Relaxed crystal structures

Mn2FeO5 (Cmcm), relaxed in r2SCAN+rVV10:
{"group": "Cmcm", "cell": {"a": 3.824, "b": 9.433, "c": 9.536}, "sites": [["Mn", "8f", 0, 0.1379, 0.0601], ["Fe", "4c", 0, 0.8016, 0.25], ["O", "4c", 0, 0.2234, 0.25], ["O", "8f", 0, 0.0514, 0.6152], ["O", "8f", 0, 0.3165, 0.5583]]}

LiMn3I8 (R-3m), relaxed in r2SCAN+rVV10:
{"group": "R-3m", "cell": {"a": 8.17, "c": 20.348}, "sites": [["Li", "3a", 0, 0, 0], ["Mn", "9e", 0.5, 0, 0], ["I", "6c", 0, 0, 0.2491], ["I", "18h", 0.163, 0.837, 0.5866]]}

CuMn3Cl8 (C2/m), relaxed in r2SCAN+rVV10:
{"group": "C2/m", "cell": {"a": 12.348, "b": 7.342, "c": 7.2, "beta": 126.62}, "sites": [["Cu", "2a", 0, 0, 0], ["Mn", "2b", 0, 0.5, 0], ["Mn", "4e", 0.25, 0.25, 0], ["Cl", "4i", 0.2311, 0, 0.2298], ["Cl", "4i", 0.246, 0, 0.7568], ["Cl", "8j", 0.0007, 0.2537, 0.7591]]}

CuMn3Br8 (C2/m), relaxed in r2SCAN+rVV10:
{"group": "C2/m", "cell": {"a": 12.969, "b": 7.696, "c": 7.683, "beta": 126.17}, "sites": [["Cu", "2a", 0, 0, 0], ["Mn", "2b", 0, 0.5, 0], ["Mn", "4e", 0.25, 0.25, 0], ["Br", "4i", 0.2336, 0, 0.232], ["Br", "4i", 0.2453, 0, 0.7534], ["Br", "8j", -0.0002, 0.2539, 0.7565]]}

NaMn3Cl8 (C2/m), relaxed in r2SCAN+rVV10:
{"group": "C2/m", "cell": {"a": 12.908, "b": 7.36, "c": 7.042, "beta": 125.34}, "sites": [["Na", "2a", 0, 0, 0], ["Mn", "2b", 0, 0.5, 0], ["Mn", "4e", 0.25, 0.25, 0], ["Cl", "4i", 0.2515, 0, 0.2335], ["Cl", "4i", 0.2463, 0, 0.7474], ["Cl", "8j", 0.004, 0.2823, 0.7674]]}

NaMn3Cl8 (C2/m), relaxed in r2SCANh:
{"group": "C2/m", "cell": {"a": 13.049, "b": 7.442, "c": 7.327, "beta": 124.83}, "sites": [["Na", "2a", 0, 0, 0], ["Mn", "2b", 0, 0.5, 0], ["Mn", "4e", 0.25, 0.25, 0], ["Cl", "4i", 0.249, 0, 0.2225], ["Cl", "4i", 0.2492, 0, 0.7595], ["Cl", "8j", 0.0052, 0.2856, 0.7793]]}

LiMn3Cl8 (C2/m), relaxed in r2SCAN+rVV10:
{"group": "C2/m", "cell": {"a": 12.672, "b": 7.094, "c": 6.967, "beta": 124.31}, "sites": [["Li", "2a", 0, 0, 0], ["Mn", "2b", 0, 0.5, 0], ["Mn", "4e", 0.25, 0.25, 0], ["Cl", "4i", 0.2429, 0, 0.2337], ["Cl", "4i", 0.2489, 0, 0.7476], ["Cl", "8j", 0.0049, 0.2659, 0.7666]]}

NaMn3I8 (R-3m), relaxed in r2SCAN+rVV10:
{"group": "R-3m", "cell": {"a": 8.318, "c": 20.284}, "sites": [["Na", "3a", 0, 0, 0], ["Mn", "9e", 0.5, 0, 0], ["I", "6c", 0, 0, 0.2494], ["I", "18h", 0.1573, 0.8427, 0.5854]]}

LiMn3Br8 (R-3m), relaxed in r2SCAN+rVV10:
{"group": "R-3m", "cell": {"a": 7.572, "c": 18.576}, "sites": [["Li", "3a", 0, 0, 0], ["Mn", "9e", 0.5, 0, 0], ["Br", "6c", 0, 0, 0.2485], ["Br", "18h", 0.1624, 0.8376, 0.5878]]}
